Relaxed structures from a DFT study of these cases:
- a 2-atom Bi cluster on monolayer h-BN
- a single Bi adatom on monolayer h-BN
- a 3-atom Bi cluster on monolayer h-BN
- a 4-atom Bi cluster on monolayer h-BN
- a 5-atom Bi cluster on monolayer h-BN
- a 6-atom Bi cluster on monolayer h-BN

They can include metastable forms and reference structures, such as a clean host or a free molecule. Learned potentials proposed many of the starting structures, and made any amorphous part.

A slab (B25Bi5N25, net moment 1 μB), relaxed in rev-vdW-DF2:
55
Lattice="12.5465 0 0 6.2732 10.8656 0 0 0 18.5725" pbc="T T F"
N 8.783 0.724 1.939
B 8.784 2.172 1.949
N 10.037 2.897 1.935
B 0.001 -0.001 2
B 2.51 0 2.043
B 5.019 0 2.037
B 7.528 -0.001 1.987
N 1.254 0.725 2.024
N 3.764 0.724 2.049
N 6.274 0.724 2.013
N 11.292 0.724 1.96
B 1.255 2.173 2.016
B 3.764 2.173 2.046
B 6.272 2.172 2.01
B 11.29 2.174 1.957
N 2.509 2.897 2.039
N 5.019 2.897 2.036
N 7.529 2.897 1.979
N 12.546 2.898 1.984
B 2.509 4.346 2.038
B 5.019 4.346 2.038
B 7.528 4.348 1.988
B 10.038 4.346 1.954
B 12.546 4.348 1.985
N 3.764 5.07 2.048
N 6.274 5.07 2.023
N 8.783 5.071 1.968
N 11.292 5.071 1.958
N 13.801 5.071 2.02
B 3.764 6.519 2.04
B 6.274 6.52 2.03
B 8.783 6.52 2.002
B 11.292 6.52 1.996
B 13.801 6.52 2.025
N 5.019 7.244 2.035
N 7.528 7.244 2.025
N 10.037 7.244 2.009
N 12.546 7.244 2.018
N 15.056 7.244 2.032
B 5.018 8.692 2.014
B 7.528 8.692 2.03
B 10.037 8.692 2.034
B 12.546 8.692 2.023
B 15.056 8.692 2.009
N 6.273 9.416 2.013
N 8.783 9.417 2.041
N 11.292 9.417 2.036
N 13.801 9.417 2.004
N 16.311 9.417 1.992
B 16.31 10.864 1.959
Bi 8.57 0.33 5.728
Bi 11.411 0.329 5.656
Bi 7.714 3.116 5.667
Bi 12.351 3.152 5.687
Bi 10.066 4.84 5.752

A slab (B25Bi5N25, net moment 1 μB), relaxed in PBEsol:
55
Lattice="12.5185 0 0 6.2592 10.8413 0 0 0 18.5311" pbc="T T F"
B 0 -0.001 2.006
B 2.504 0 2.015
B 5.008 0 1.994
B 7.511 -0.001 1.965
B 10.015 -0.001 1.973
N 1.252 0.723 2.017
N 3.755 0.723 2.014
N 6.259 0.723 1.982
N 8.763 0.723 1.953
N 11.267 0.723 1.992
B 1.252 2.168 2.019
B 3.756 2.168 2.02
B 6.259 2.168 2.001
B 8.762 2.168 1.983
B 11.267 2.169 2
N 2.504 2.891 2.026
N 5.008 2.891 2.021
N 7.511 2.891 1.996
N 10.015 2.891 1.998
N 12.519 2.891 2.014
B 2.504 4.337 2.024
B 5.007 4.336 2.025
B 7.511 4.337 2.013
B 10.015 4.338 2.008
B 12.519 4.337 2.014
N 3.756 5.06 2.027
N 6.259 5.059 2.024
N 8.763 5.059 2.014
N 11.267 5.059 2.01
N 13.77 5.059 2.017
B 3.755 6.505 2.015
B 6.259 6.505 2.022
B 8.763 6.505 2.016
B 11.267 6.505 2.004
B 13.77 6.505 2.003
N 5.007 7.228 2.016
N 7.511 7.227 2.02
N 10.015 7.228 2.008
N 12.518 7.227 1.99
N 15.022 7.228 2.002
B 5.007 8.673 2
B 7.511 8.673 2.015
B 10.015 8.673 2.003
B 12.519 8.674 1.986
B 15.022 8.674 1.976
N 6.259 9.395 2.009
N 8.763 9.396 2.013
N 11.266 9.396 1.983
N 13.771 9.396 1.952
N 16.274 9.396 1.972
Bi 9.559 1.091 5.564
Bi 12.718 8.928 5.666
Bi 6.634 0.992 6.29
Bi 15.619 9.022 6.327
Bi 8.781 0.371 8.32

A slab (B25Bi5N25, net moment 1 μB), relaxed in rev-vdW-DF2:
55
Lattice="12.5465 0 0 6.2732 10.8656 0 0 0 18.5725" pbc="T T F"
B 7.527 -0.001 1.937
N 8.783 0.724 1.923
N 13.802 9.417 1.926
B 16.31 10.864 1.949
B 0 0 2.012
B 2.51 0 2.031
B 5.019 0 1.99
N 1.255 0.724 2.032
N 3.764 0.724 2.027
N 6.273 0.724 1.971
N 11.291 0.724 1.98
B 1.255 2.173 2.035
B 3.764 2.173 2.04
B 6.273 2.172 2.002
B 8.781 2.173 1.964
B 11.293 2.173 1.992
N 2.509 2.897 2.048
N 5.019 2.897 2.038
N 7.528 2.897 1.994
N 10.037 2.897 1.988
N 12.546 2.898 2.022
B 2.509 4.346 2.046
B 5.019 4.346 2.048
B 7.528 4.346 2.025
B 10.037 4.347 2.013
B 12.546 4.347 2.025
N 6.274 5.071 2.046
N 8.783 5.071 2.026
N 11.292 5.071 2.018
N 13.801 5.071 2.032
B 3.764 6.52 2.032
B 6.273 6.519 2.045
B 8.783 6.52 2.032
B 11.292 6.52 2.007
B 13.801 6.52 2.006
N 5.018 7.244 2.034
N 7.528 7.244 2.041
N 10.037 7.244 2.017
N 12.547 7.243 1.983
N 15.056 7.244 2.005
B 5.018 8.693 2.007
B 7.528 8.693 2.034
B 10.037 8.693 2.006
B 12.547 8.693 1.967
B 15.056 8.693 1.961
N 6.273 9.417 2.022
N 8.783 9.417 2.028
N 11.291 9.417 1.972
N 16.311 9.416 1.959
N 3.764 5.071 2.05
Bi 9.628 1.124 5.46
Bi 12.733 8.938 5.576
Bi 6.664 1.026 6.129
Bi 15.684 9.038 6.161
Bi 8.796 0.352 8.21

A slab (B25Bi6N25), relaxed in r2SCAN+rVV10:
56
Lattice="12.4975 0 0 6.2488 10.8232 0 0 0 18.5" pbc="T T F"
B -0.001 -0.001 1.949
B 9.997 -0.001 1.946
N 11.247 0.722 1.941
B 17.495 8.658 1.946
N 6.249 9.379 1.941
B 2.499 -0.001 2.007
B 4.999 0 2.029
B 7.499 0 1.99
N 1.248 0.721 1.979
N 3.749 0.72 2.028
N 6.25 0.721 2.011
N 8.748 0.724 1.953
B 1.249 2.165 2.007
B 3.749 2.164 2.027
B 6.249 2.164 2.009
B 8.749 2.168 1.97
B 11.247 2.167 1.976
N 2.499 2.886 2.028
N 4.999 2.885 2.021
N 7.498 2.886 1.991
N 9.999 2.888 1.971
N 12.497 2.886 2.009
B 2.5 4.329 2.029
B 4.999 4.328 2.01
B 7.499 4.33 1.999
B 9.998 4.331 2.01
B 12.498 4.33 2.032
N 3.75 5.051 2.012
N 6.248 5.05 1.991
N 8.748 5.051 2.008
N 11.248 5.051 2.034
N 13.748 5.051 2.039
B 3.748 6.493 1.991
B 6.251 6.493 1.97
B 8.748 6.494 2.009
B 11.248 6.494 2.044
B 13.748 6.494 2.036
N 4.999 7.215 1.954
N 7.498 7.215 1.97
N 9.998 7.215 2.033
N 12.498 7.215 2.047
N 14.998 7.216 2.01
B 7.5 8.657 1.976
B 9.998 8.658 2.032
B 12.497 8.658 2.036
B 14.997 8.659 1.992
N 8.748 9.38 2.009
N 11.248 9.38 2.039
N 13.747 9.381 2.009
N 16.247 9.38 1.95
Bi 18.48 10.676 5.337
Bi 8.421 1.037 5.509
Bi 5.155 6.774 5.51
Bi 10.756 2.443 6.261
Bi 7.522 8.125 6.264
Bi 16.246 9.367 6.509

A slab (B25Bi6N25), relaxed in r2SCAN+rVV10:
56
Lattice="12.4975 0 0 6.2488 10.8232 0 0 0 18.5" pbc="T T F"
B 7.5 0.001 1.935
N 6.248 0.721 1.941
N 8.749 0.721 1.94
N 13.746 9.38 1.942
B 0.001 0.001 2.023
B 2.498 0 2.028
B 4.996 0 1.974
B 9.998 0 1.969
N 1.25 0.723 2.04
N 3.748 0.722 2.008
N 11.247 0.721 2.009
B 1.25 2.166 2.045
B 3.749 2.166 2.011
B 6.247 2.166 1.955
B 8.749 2.164 1.965
B 11.249 2.164 2.024
N 2.5 2.887 2.038
N 4.999 2.886 1.976
N 7.499 2.886 1.95
N 9.998 2.885 2.005
N 12.497 2.887 2.046
B 2.501 4.33 2.033
B 5 4.329 1.997
B 7.498 4.33 1.983
B 9.997 4.328 2.018
B 12.498 4.33 2.043
N 3.751 5.051 2.014
N 6.249 5.052 1.991
N 8.748 5.051 2.005
N 11.246 5.05 2.037
N 13.748 5.051 2.037
B 3.749 6.493 1.998
B 6.249 6.495 2.005
B 8.747 6.494 2.021
B 11.247 6.493 2.026
B 13.748 6.493 2.01
N 4.999 7.215 1.993
N 7.499 7.217 2.02
N 9.998 7.215 2.026
N 12.497 7.215 2.007
N 14.997 7.215 1.977
B 5 8.658 1.987
B 7.499 8.659 2.024
B 9.998 8.657 2.015
B 12.497 8.656 1.974
B 14.996 8.656 1.957
N 6.249 9.381 2.011
N 8.75 9.38 2.028
N 11.248 9.38 1.983
N 16.246 9.379 1.956
Bi 12.745 10.265 5.334
Bi 7.411 3.324 5.511
Bi 16.523 8.993 5.519
Bi 5.013 2.027 6.261
Bi 14.154 7.645 6.273
Bi 8.755 0.7 6.515

A slab (B25Bi6N25), relaxed in r2SCAN+rVV10:
56
Lattice="12.4975 0 0 6.2488 10.8232 0 0 0 18.5" pbc="T T F"
B 9.999 0.002 1.942
N 8.747 0.721 1.946
N 11.248 0.721 1.91
B 8.749 2.166 1.943
B 11.246 2.164 1.925
N 9.998 2.888 1.914
B 0 0.001 1.956
B 2.5 0 2.008
B 4.999 0 2.027
B 7.497 -0.001 1.991
N 1.251 0.721 1.972
N 3.75 0.722 2.025
N 6.249 0.722 2.009
B 1.25 2.163 1.982
B 3.75 2.165 2.025
B 6.249 2.165 2.004
N 2.499 2.885 2.016
N 4.999 2.887 2.026
N 7.499 2.886 1.971
N 12.497 2.885 1.958
B 2.499 4.328 2.029
B 4.999 4.33 2.03
B 7.499 4.329 1.993
B 9.998 4.33 1.961
B 12.498 4.328 1.991
N 3.749 5.051 2.039
N 6.249 5.051 2.021
N 8.748 5.051 1.984
N 11.249 5.052 1.991
N 13.747 5.05 2.026
B 3.75 6.494 2.034
B 6.248 6.494 2.023
B 8.749 6.493 2.013
B 11.248 6.495 2.021
B 13.748 6.494 2.035
N 4.999 7.216 2.024
N 7.498 7.214 2.02
N 9.998 7.216 2.026
N 12.498 7.215 2.036
N 14.997 7.216 2.035
B 5.001 8.659 1.996
B 7.498 8.657 2.01
B 9.997 8.659 2.031
B 12.497 8.658 2.034
B 14.998 8.659 2.013
N 6.25 9.381 1.982
N 8.747 9.38 2.019
N 11.248 9.38 2.036
N 13.747 9.379 2.018
N 16.247 9.381 1.982
Bi 8.436 1.246 5.583
Bi 12.662 2.023 5.599
Bi 10.126 3.736 5.585
Bi 17.22 10.356 5.585
Bi 11.801 0.773 8.203
Bi 9.278 2.493 8.196

A slab (B25Bi6N25), relaxed in r2SCAN+rVV10:
56
Lattice="12.4975 0 0 6.2488 10.8232 0 0 0 18.5" pbc="T T F"
B 0 0 1.945
B 9.998 -0.001 1.943
N 11.247 0.722 1.936
B 4.998 8.659 1.943
N 6.249 9.379 1.937
N 16.247 9.38 1.947
B 2.5 -0.001 2.005
B 4.999 0 2.029
B 7.498 -0.001 1.99
N 1.25 0.722 1.976
N 3.749 0.721 2.027
N 6.249 0.721 2.011
N 8.748 0.722 1.951
B 1.25 2.166 2.005
B 3.749 2.165 2.027
B 6.249 2.165 2.01
B 8.749 2.167 1.97
B 11.247 2.166 1.974
N 2.499 2.886 2.028
N 4.999 2.886 2.022
N 7.498 2.886 1.993
N 9.998 2.887 1.972
N 12.497 2.886 2.008
B 2.499 4.329 2.03
B 4.999 4.329 2.01
B 7.499 4.33 2.002
B 9.998 4.33 2.012
B 12.497 4.33 2.033
N 3.749 5.051 2.012
N 6.249 5.051 1.993
N 8.748 5.051 2.012
N 11.248 5.051 2.036
N 13.747 5.051 2.041
B 3.748 6.493 1.991
B 6.251 6.493 1.97
B 8.748 6.494 2.011
B 11.248 6.494 2.046
B 13.747 6.494 2.038
N 4.999 7.215 1.952
N 7.499 7.215 1.971
N 9.998 7.215 2.036
N 12.498 7.216 2.049
N 14.997 7.216 2.011
B 7.499 8.657 1.974
B 9.998 8.658 2.033
B 12.498 8.658 2.037
B 14.997 8.659 1.992
N 8.748 9.38 2.008
N 11.248 9.38 2.04
N 13.747 9.38 2.01
Bi 18.484 10.68 5.32
Bi 8.446 1.012 5.519
Bi 5.142 6.811 5.521
Bi 10.787 2.442 6.254
Bi 7.534 8.155 6.257
Bi 16.277 9.387 6.571

A slab (B25Bi6N25), relaxed in r2SCAN+rVV10:
56
Lattice="12.4975 0 0 6.2488 10.8232 0 0 0 18.5" pbc="T T F"
B 7.5 0.001 1.933
N 6.249 0.722 1.938
N 8.749 0.722 1.939
N 7.499 2.886 1.949
N 13.747 9.38 1.939
B 0 0 2.024
B 2.499 0 2.028
B 4.998 0.001 1.971
B 9.998 0.001 1.968
N 1.25 0.721 2.041
N 3.749 0.722 2.006
N 11.247 0.721 2.009
B 1.25 2.165 2.046
B 3.749 2.165 2.01
B 6.247 2.166 1.953
B 8.749 2.164 1.965
B 11.248 2.165 2.025
N 2.5 2.886 2.039
N 4.999 2.886 1.976
N 9.998 2.886 2.007
N 12.497 2.886 2.048
B 2.5 4.33 2.034
B 4.999 4.329 1.998
B 7.498 4.331 1.984
B 9.998 4.329 2.02
B 12.498 4.329 2.046
N 3.75 5.051 2.016
N 6.249 5.051 1.993
N 8.748 5.051 2.007
N 11.247 5.051 2.039
N 13.748 5.051 2.038
B 3.749 6.493 1.998
B 6.249 6.494 2.007
B 8.748 6.494 2.023
B 11.248 6.494 2.027
B 13.748 6.494 2.01
N 4.999 7.215 1.994
N 7.498 7.215 2.021
N 9.998 7.215 2.026
N 12.498 7.215 2.006
N 14.997 7.215 1.976
B 5 8.658 1.987
B 7.499 8.658 2.025
B 9.997 8.658 2.014
B 12.498 8.657 1.971
B 14.997 8.656 1.955
N 6.249 9.38 2.012
N 8.749 9.38 2.028
N 11.248 9.38 1.98
N 16.247 9.38 1.953
Bi 12.741 10.264 5.321
Bi 7.42 3.296 5.519
Bi 16.504 9.018 5.526
Bi 5.003 2.005 6.257
Bi 14.131 7.649 6.268
Bi 8.73 0.687 6.565

A slab (B25Bi6N25), relaxed in r2SCAN+rVV10:
56
Lattice="12.4975 0 0 6.2488 10.8232 0 0 0 18.5" pbc="T T F"
B 9.998 4.328 1.943
N 8.748 5.051 1.92
N 11.248 5.051 1.934
B 8.749 6.494 1.921
B 11.247 6.494 1.935
N 9.998 7.215 1.903
B 9.998 8.658 1.943
B 0 0 2.023
B 2.5 0 2
B 4.999 0 2.001
B 7.498 0 2.025
B 9.998 0 2.034
N 1.25 0.722 2.021
N 3.749 0.722 2.013
N 6.249 0.722 2.019
N 8.748 0.722 2.027
N 11.248 0.722 2.028
B 1.25 2.164 2.027
B 3.749 2.164 2.032
B 6.249 2.164 2.017
B 8.749 2.165 2
B 11.248 2.165 2.007
N 2.499 2.886 2.038
N 4.999 2.886 2.031
N 7.498 2.886 1.992
N 9.998 2.886 1.98
N 12.498 2.886 2.008
B 2.499 4.329 2.039
B 4.999 4.329 2.03
B 7.499 4.329 1.969
B 12.497 4.329 1.987
N 3.749 5.051 2.045
N 6.249 5.051 2.001
N 13.747 5.051 2.019
B 3.749 6.494 2.043
B 6.249 6.494 1.994
B 13.747 6.494 2.015
N 4.999 7.215 2.031
N 7.498 7.215 1.95
N 12.497 7.216 1.981
N 14.997 7.215 2.041
B 4.999 8.659 2.031
B 7.499 8.66 1.973
B 12.497 8.66 1.99
B 14.997 8.659 2.039
N 6.249 9.38 2.012
N 8.748 9.38 1.958
N 11.248 9.38 1.965
N 13.747 9.38 2.025
N 16.247 9.38 2.043
Bi 8.342 4.648 5.585
Bi 11.339 4.902 5.607
Bi 8.076 7.694 5.58
Bi 11.075 7.948 5.592
Bi 9.82 4.788 8.209
Bi 9.565 7.827 8.197

A slab (B25Bi6N25), relaxed in r2SCAN+rVV10:
56
Lattice="12.4975 0 0 6.2488 10.8232 0 0 0 18.5" pbc="T T F"
N 8.749 5.05 1.936
B 6.25 6.494 1.948
B 8.747 6.492 1.94
N 7.498 7.215 1.924
B 7.497 8.658 1.941
N 6.248 9.381 1.937
B 0 0 1.981
B 2.499 0.001 1.996
B 4.999 0 2.029
B 7.499 0 2.032
B 9.998 0 2.01
N 1.25 0.722 2
N 3.749 0.721 2.025
N 6.249 0.722 2.035
N 8.748 0.722 2.023
N 11.248 0.722 2.005
B 1.25 2.165 2.023
B 3.749 2.165 2.032
B 6.249 2.165 2.022
B 8.749 2.165 2.01
B 11.248 2.165 2.013
N 2.5 2.886 2.036
N 4.999 2.886 2.026
N 7.499 2.886 1.999
N 9.998 2.886 2.004
N 12.498 2.886 2.023
B 2.499 4.329 2.035
B 4.999 4.329 2.004
B 7.5 4.329 1.966
B 9.998 4.329 1.98
B 12.497 4.329 2.023
N 3.75 5.051 2.021
N 6.249 5.051 1.964
N 11.248 5.051 1.999
N 13.748 5.051 2.035
B 3.749 6.494 2.004
B 11.248 6.493 1.996
B 13.747 6.494 2.032
N 4.999 7.216 1.964
N 9.998 7.215 1.961
N 12.497 7.215 2.025
N 14.998 7.215 2.026
B 4.999 8.66 1.966
B 9.998 8.658 1.98
B 12.498 8.658 2.029
B 14.997 8.659 2.022
N 8.748 9.38 1.962
N 11.247 9.38 2.021
N 13.747 9.38 2.035
N 16.247 9.38 2
Bi 7.021 5.165 5.609
Bi 9.622 6.678 5.611
Bi 5.483 7.807 5.611
Bi 8.084 9.321 5.612
Bi 8.32 5.921 8.222
Bi 6.785 8.56 8.223

A slab (B25Bi6N25, net moment 2 μB), relaxed in r2SCAN+rVV10:
56
Lattice="12.4975 0 0 6.2488 10.8232 0 0 0 18.5" pbc="T T F"
N 11.248 9.38 1.949
N 13.747 9.38 1.937
B -0.001 0.001 2.034
B 2.499 0 2.009
B 9.997 0 2.008
N 1.249 0.722 2.024
N 3.749 0.722 1.979
N 6.248 0.721 1.964
N 8.747 0.722 1.985
N 11.247 0.721 2.027
B 1.249 2.164 2.004
B 3.749 2.164 1.979
B 6.249 2.166 1.984
B 8.749 2.164 2.014
B 11.247 2.164 2.026
N 2.499 2.886 1.97
N 4.999 2.887 1.975
N 7.498 2.886 2.015
N 9.998 2.886 2.032
N 12.497 2.886 2.012
B 2.499 4.328 1.964
B 5.001 4.328 1.993
B 7.499 4.329 2.034
B 9.998 4.329 2.036
B 12.497 4.328 1.996
N 13.748 5.05 1.958
N 3.749 5.051 1.973
N 6.249 5.051 2.028
N 8.748 5.051 2.046
N 11.248 5.05 2.019
B 6.25 6.495 2.034
B 8.749 6.494 2.041
B 11.249 6.494 2.005
B 13.748 6.494 1.968
B 16.247 6.496 1.984
N 4.999 7.216 2.02
N 7.499 7.216 2.047
N 9.999 7.215 2.017
N 12.498 7.215 1.973
N 14.997 7.215 1.966
B 4.999 8.661 2.024
B 7.499 8.66 2.039
B 9.998 8.659 1.999
B 12.497 8.658 1.955
B 14.997 8.659 1.97
N 6.249 9.38 2.04
N 8.749 9.38 2.018
N 16.246 9.38 2
B 11.245 10.821 1.964
B 13.749 10.821 1.963
Bi 6.205 0.861 5.498
Bi 3.911 5.449 5.496
Bi 13.577 5.127 5.675
Bi 14.023 9.248 5.709
Bi 2.995 2.733 5.761
Bi 11.008 9.22 5.752

A slab (B25Bi6N25, net moment 2 μB), relaxed in r2SCAN+rVV10:
56
Lattice="12.4975 0 0 6.2488 10.8232 0 0 0 18.5" pbc="T T F"
N 2.499 2.886 1.946
N 12.497 2.886 1.941
B 2.499 4.329 1.935
B 12.498 4.329 1.933
N 3.749 5.051 1.946
N 11.248 5.051 1.94
N 13.747 5.051 1.918
B 13.747 6.493 1.934
N 12.497 7.216 1.943
N 14.997 7.215 1.944
B 0 0.001 2.02
B 2.499 0.001 2.031
B 4.999 0 2.045
B 7.499 0 2.044
B 9.998 0 2.028
N 1.25 0.722 2.01
N 3.749 0.722 2.035
N 8.748 0.721 2.046
N 11.248 0.722 2.015
B 1.249 2.166 1.966
B 3.749 2.165 2.002
B 6.248 2.165 2.045
B 8.749 2.165 2.038
B 11.248 2.165 1.99
N 4.999 2.887 2.02
N 7.498 2.886 2.046
N 9.998 2.886 2.006
B 4.998 4.329 1.994
B 7.499 4.329 2.028
B 9.999 4.329 1.989
N 6.249 5.051 2.014
N 8.748 5.051 2.014
B 3.749 6.494 1.952
B 6.249 6.493 2.004
B 8.749 6.493 2.018
B 11.248 6.493 1.964
N 4.999 7.215 1.976
N 7.499 7.215 2.027
N 9.999 7.215 2.008
B 4.999 8.659 2.004
B 7.499 8.659 2.032
B 9.998 8.658 2.029
B 12.498 8.658 2
B 14.997 8.658 1.992
N 6.249 9.38 2.028
N 8.749 9.38 2.042
N 11.248 9.38 2.034
N 13.748 9.379 2.018
N 16.247 9.38 2.013
N 6.249 0.722 2.054
Bi 15.088 5.844 5.695
Bi 5.094 7.307 5.715
Bi 12.288 2.549 5.762
Bi 2.585 2.978 5.775
Bi 10.844 5.037 5.756
Bi 12.595 7.257 5.78

A slab (B25Bi6N25, net moment 2 μB), relaxed in PBEsol:
56
Lattice="12.5185 0 0 6.2592 10.8413 0 0 0 18.5311" pbc="T T F"
N 13.77 5.059 1.947
B 0 0.001 2.019
B 2.503 0.001 2.027
B 5.007 0 2.034
B 7.511 0 2.03
B 10.015 0 2.023
N 1.252 0.723 2.012
N 3.755 0.723 2.029
N 6.259 0.723 2.037
N 8.763 0.723 2.032
N 11.267 0.723 2.017
B 1.252 2.169 1.982
B 3.755 2.169 2.004
B 6.259 2.168 2.03
B 8.763 2.168 2.029
B 11.267 2.169 2.002
N 2.504 2.891 1.963
N 5.008 2.891 2.012
N 7.511 2.891 2.033
N 10.015 2.891 2.011
N 12.518 2.891 1.962
B 2.503 4.337 1.96
B 5.007 4.337 1.995
B 7.511 4.337 2.024
B 10.015 4.337 2.002
B 12.519 4.337 1.96
N 3.756 5.059 1.962
N 6.259 5.059 2.011
N 8.763 5.059 2.018
N 11.266 5.059 1.962
B 3.755 6.504 1.969
B 6.259 6.505 2.007
B 8.764 6.504 2.02
B 11.267 6.504 1.981
B 13.77 6.504 1.959
N 5.007 7.228 1.98
N 7.511 7.228 2.025
N 10.015 7.227 2.012
N 12.518 7.228 1.962
N 15.022 7.228 1.961
B 5.007 8.673 2.007
B 7.511 8.673 2.028
B 10.015 8.673 2.027
B 12.519 8.672 2.002
B 15.022 8.673 1.994
N 6.259 9.396 2.025
N 8.763 9.396 2.036
N 11.267 9.396 2.028
N 13.77 9.396 2.011
N 16.274 9.396 2.01
Bi 12.383 2.603 5.788
Bi 2.652 3.028 5.811
Bi 10.936 5.081 5.795
Bi 15.185 5.893 5.805
Bi 5.144 7.327 5.795
Bi 12.684 7.292 5.81

A slab (B25Bi6N25, net moment 2 μB), relaxed in rev-vdW-DF2:
56
Lattice="12.5465 0 0 6.2732 10.8656 0 0 0 18.5725" pbc="T T F"
B 2.509 4.346 1.948
B 12.547 4.346 1.946
N 13.801 5.071 1.934
B 13.801 6.519 1.947
B 0 0.001 2.025
B 2.509 0.001 2.036
B 10.037 0 2.036
N 1.255 0.725 2.016
N 3.764 0.725 2.039
N 11.292 0.724 2.023
B 1.255 2.174 1.974
B 3.763 2.174 2.008
B 8.783 2.173 2.046
B 11.292 2.174 1.999
N 2.509 2.897 1.957
N 5.019 2.898 2.024
N 10.037 2.898 2.015
N 12.546 2.897 1.954
B 5.018 4.346 2
B 7.528 4.346 2.036
B 10.038 4.346 1.999
N 3.764 5.071 1.958
N 6.273 5.071 2.02
N 8.783 5.071 2.023
N 11.292 5.071 1.953
B 3.764 6.519 1.961
B 6.273 6.519 2.009
B 8.783 6.519 2.025
B 11.292 6.519 1.973
N 5.018 7.244 1.978
N 7.528 7.244 2.032
N 10.038 7.243 2.015
N 12.546 7.244 1.956
N 15.056 7.244 1.957
B 5.018 8.692 2.009
B 7.528 8.693 2.037
B 10.038 8.692 2.035
B 12.547 8.692 2.006
B 15.056 8.692 1.999
N 6.273 9.417 2.032
N 8.783 9.417 2.048
N 11.292 9.416 2.038
N 13.801 9.416 2.023
N 16.31 9.416 2.019
B 5.019 0 2.05
B 7.528 0 2.051
N 6.273 0.724 2.06
N 8.783 0.724 2.053
B 6.273 2.173 2.051
N 7.528 2.898 2.053
Bi 12.37 2.571 5.781
Bi 2.639 2.999 5.81
Bi 10.908 5.087 5.789
Bi 15.206 5.904 5.769
Bi 12.672 7.323 5.807
Bi 5.169 7.369 5.79

A slab (B25Bi6N25), relaxed in PBEsol:
56
Lattice="12.5185 0 0 6.2592 10.8413 0 0 0 18.5311" pbc="T T F"
N 8.763 5.059 1.946
N 10.015 7.228 1.932
B 0 0 2.019
B 2.504 0 2.002
B 5.007 0 2.002
B 7.511 0 2.019
B 10.015 0 2.026
N 1.252 0.723 2.017
N 3.756 0.723 2.01
N 6.259 0.723 2.015
N 8.763 0.723 2.02
N 11.267 0.723 2.022
B 1.252 2.168 2.021
B 3.756 2.168 2.023
B 6.259 2.168 2.014
B 8.763 2.168 2.001
B 11.266 2.168 2.006
N 2.504 2.891 2.028
N 5.007 2.891 2.023
N 7.511 2.891 1.997
N 10.015 2.891 1.986
N 12.519 2.891 2.009
B 2.504 4.336 2.029
B 5.007 4.336 2.023
B 7.512 4.336 1.984
B 10.014 4.336 1.966
B 12.518 4.336 1.996
N 3.756 5.059 2.034
N 6.259 5.059 2.005
N 11.267 5.059 1.957
N 13.77 5.059 2.017
B 3.756 6.505 2.033
B 6.259 6.505 2.001
B 8.764 6.505 1.95
B 11.266 6.505 1.96
B 13.771 6.505 2.014
N 5.008 7.227 2.028
N 7.511 7.227 1.971
N 12.519 7.228 1.991
N 15.022 7.228 2.033
B 5.008 8.673 2.027
B 7.512 8.674 1.989
B 10.014 8.673 1.966
B 12.518 8.674 1.999
B 15.022 8.673 2.031
N 6.259 9.396 2.015
N 8.763 9.396 1.974
N 11.267 9.396 1.979
N 13.77 9.396 2.023
N 16.274 9.396 2.035
Bi 8.072 7.7 5.64
Bi 8.327 4.663 5.653
Bi 11.32 4.906 5.679
Bi 11.068 7.942 5.655
Bi 9.799 4.8 8.271
Bi 9.557 7.833 8.252

A slab (B25Bi6N25), relaxed in rev-vdW-DF2:
56
Lattice="12.5465 0 0 6.2732 10.8656 0 0 0 18.5725" pbc="T T F"
N 8.782 5.07 1.93
N 11.292 5.07 1.944
B 8.784 6.519 1.931
B 11.291 6.519 1.944
N 10.037 7.244 1.914
B 0 0 2.03
B 2.509 0 2.009
B 5.019 0 2.01
B 7.528 0 2.032
B 10.037 0 2.041
N 1.255 0.724 2.03
N 3.764 0.724 2.022
N 6.273 0.724 2.027
N 8.783 0.725 2.033
N 11.292 0.725 2.035
B 1.255 2.173 2.035
B 3.764 2.173 2.04
B 6.273 2.173 2.025
B 8.783 2.173 2.006
B 11.292 2.174 2.013
N 2.509 2.898 2.046
N 5.019 2.897 2.039
N 7.528 2.897 2
N 10.037 2.898 1.986
N 12.547 2.898 2.015
B 2.509 4.346 2.045
B 5.019 4.346 2.037
B 7.528 4.346 1.977
B 10.037 4.346 1.951
B 12.546 4.346 1.994
N 6.274 5.071 2.008
N 13.801 5.071 2.025
B 3.764 6.519 2.049
B 6.273 6.519 2.001
B 13.801 6.519 2.02
N 5.019 7.244 2.037
N 7.528 7.244 1.961
N 12.546 7.244 1.987
N 15.056 7.244 2.047
B 5.019 8.693 2.038
B 7.529 8.693 1.983
B 10.037 8.692 1.953
B 12.546 8.693 1.997
B 15.056 8.693 2.045
N 6.274 9.417 2.02
N 8.783 9.417 1.969
N 11.292 9.417 1.976
N 13.801 9.417 2.032
N 16.311 9.417 2.05
N 3.764 5.071 2.051
Bi 8.35 4.641 5.641
Bi 8.089 7.712 5.635
Bi 11.114 7.961 5.645
Bi 11.372 4.89 5.662
Bi 9.842 4.778 8.282
Bi 9.593 7.844 8.27
